Relaxed crystal structures

CaVO3(OH) (P1), relaxed in r2SCAN:
{"group": "P1", "cell": {"a": 7.107, "b": 6.811, "c": 7.178, "alpha": 96.8, "beta": 102.09, "gamma": 89.04}, "sites": [["Ca", "1a", 0.2947, 0.434, 0.2725], ["Ca", "1a", 0.6985, 0.6492, 0.665], ["Ca", "1a", 0.1817, 0.8773, 0.6195], ["Ca", "1a", 0.8242, 0.2038, 0.3134], ["V", "1a", 0.2804, 0.954, 0.1662], ["V", "1a", 0.7026, 0.1253, 0.7677], ["V", "1a", 0.2081, 0.4273, 0.706], ["V", "1a", 0.7869, 0.6554, 0.2323], ["O", "1a", 0.3167, 0.3697, 0.9461], ["O", "1a", 0.6767, 0.7149, -0.0067], ["O", "1a", 0.3668, 0.5471, 0.6113], ["O", "1a", 0.6273, 0.5374, 0.326], ["O", "1a", 0.1358, 0.2211, 0.5533], ["O", "1a", 0.8613, 0.8608, 0.3851], ["O", "1a", 0.0272, 0.5851, 0.7051], ["O", "1a", 0.9665, 0.4945, 0.2305], ["O", "1a", 0.3236, 0.8648, -0.0479], ["O", "1a", 0.6633, 0.2178, 0.9824], ["O", "1a", 0.4777, 0.1179, 0.3025], ["O", "1a", 0.523, 0.9683, 0.6441], ["O", "1a", 0.0824, 0.0971, 0.1435], ["O", "1a", 0.9158, 0.9738, 0.7938], ["O", "1a", 0.2615, 0.7782, 0.3042], ["O", "1a", 0.7279, 0.3008, 0.6299], ["H", "1a", 0.4485, 0.3115, 0.9572], ["H", "1a", 0.5445, 0.7711, -0.0187], ["H", "1a", 0.4989, 0.0767, 0.4339], ["H", "1a", 0.9842, 1.0109, 0.9307]]}

NaVO2(OH)2 (Fdd2), relaxed in r2SCAN:
{"group": "Fdd2", "cell": {"a": 10.112, "b": 10.465, "c": 6.643}, "sites": [["Na", "8a", 0, 0, 0.52], ["V", "8a", 0, 0, -0.0026], ["O", "16b", 0.1326, 0.937, 0.1501], ["O", "16b", 0.0587, 0.1161, 0.8565], ["H", "16b", 0.2052, 0, 0.1499]]}

SrVO3(OH) (P1), relaxed in r2SCAN:
{"group": "P1", "cell": {"a": 7.392, "b": 7.044, "c": 7.4, "alpha": 95.79, "beta": 102.53, "gamma": 89.45}, "sites": [["Sr", "1a", 0.2947, 0.434, 0.2725], ["Sr", "1a", 0.7157, 0.6585, 0.6791], ["Sr", "1a", 0.1941, 0.892, 0.6367], ["Sr", "1a", 0.8266, 0.2023, 0.3096], ["V", "1a", 0.288, 0.9559, 0.1778], ["V", "1a", 0.7124, 0.1351, 0.7689], ["V", "1a", 0.2219, 0.4323, 0.7089], ["V", "1a", 0.7899, 0.6635, 0.2435], ["O", "1a", 0.3258, 0.3542, 0.935], ["O", "1a", 0.6852, 0.7441, 1.0186], ["O", "1a", 0.3756, 0.5563, 0.6256], ["O", "1a", 0.6357, 0.5395, 0.3252], ["O", "1a", 0.1486, 0.2442, 0.548], ["O", "1a", 0.8647, 0.8506, 0.4049], ["O", "1a", 0.0502, 0.5834, 0.7234], ["O", "1a", 0.9608, 0.5109, 0.2264], ["O", "1a", 0.3362, 0.8652, 0.9763], ["O", "1a", 0.6689, 0.2324, 0.9705], ["O", "1a", 0.4804, 0.1109, 0.3098], ["O", "1a", 0.5387, 0.9836, 0.6511], ["O", "1a", 0.0981, 0.0968, 0.1458], ["O", "1a", 0.9191, 0.9888, 0.8083], ["O", "1a", 0.2657, 0.7886, 0.315], ["O", "1a", 0.7397, 0.3003, 0.6298], ["H", "1a", 0.4554, 0.307, 0.9471], ["H", "1a", 0.5551, 0.7891, 1.005], ["H", "1a", 0.5055, 0.0729, 0.4392], ["H", "1a", 0.989, 0.024, 0.9398]]}

NaVO3·H2O (Pna21), relaxed in r2SCAN:
{"group": "Pna2_1", "cell": {"a": 7.561, "b": 13.52, "c": 3.506}, "sites": [["Na", "4a", 0.2354, 0.2933, 0.72], ["V", "4a", 0.0709, 0.0892, 0.0885], ["O", "4a", 0.2869, 0.0915, 0.0713], ["O", "4a", 1.0026, 0.2056, 0.0811], ["O", "4a", 0.0017, 0.0579, 0.5882], ["O", "4a", 0.1368, 0.4013, 0.2406], ["H", "4a", 0.0097, 0.398, 0.1873], ["H", "4a", 0.1571, 0.4688, 0.3273]]}

NaVO2(OH)2 (P212121), relaxed in r2SCAN:
{"group": "P2_12_12_1", "cell": {"a": 7.261, "b": 7.264, "c": 6.65}, "sites": [["Na", "4a", 1.0168, 0.245, 0.6245], ["V", "4a", -0.0014, 0.2468, 0.1245], ["O", "4a", 0.183, 0.3115, 0.2903], ["O", "4a", 0.817, 0.1776, 0.253], ["O", "4a", 0.068, 0.0597, 0.9619], ["O", "4a", 0.9378, 0.4287, 0.993], ["H", "4a", 0.2015, 0.4467, 0.2787], ["H", "4a", 0.2045, 0.0526, 0.9618]]}
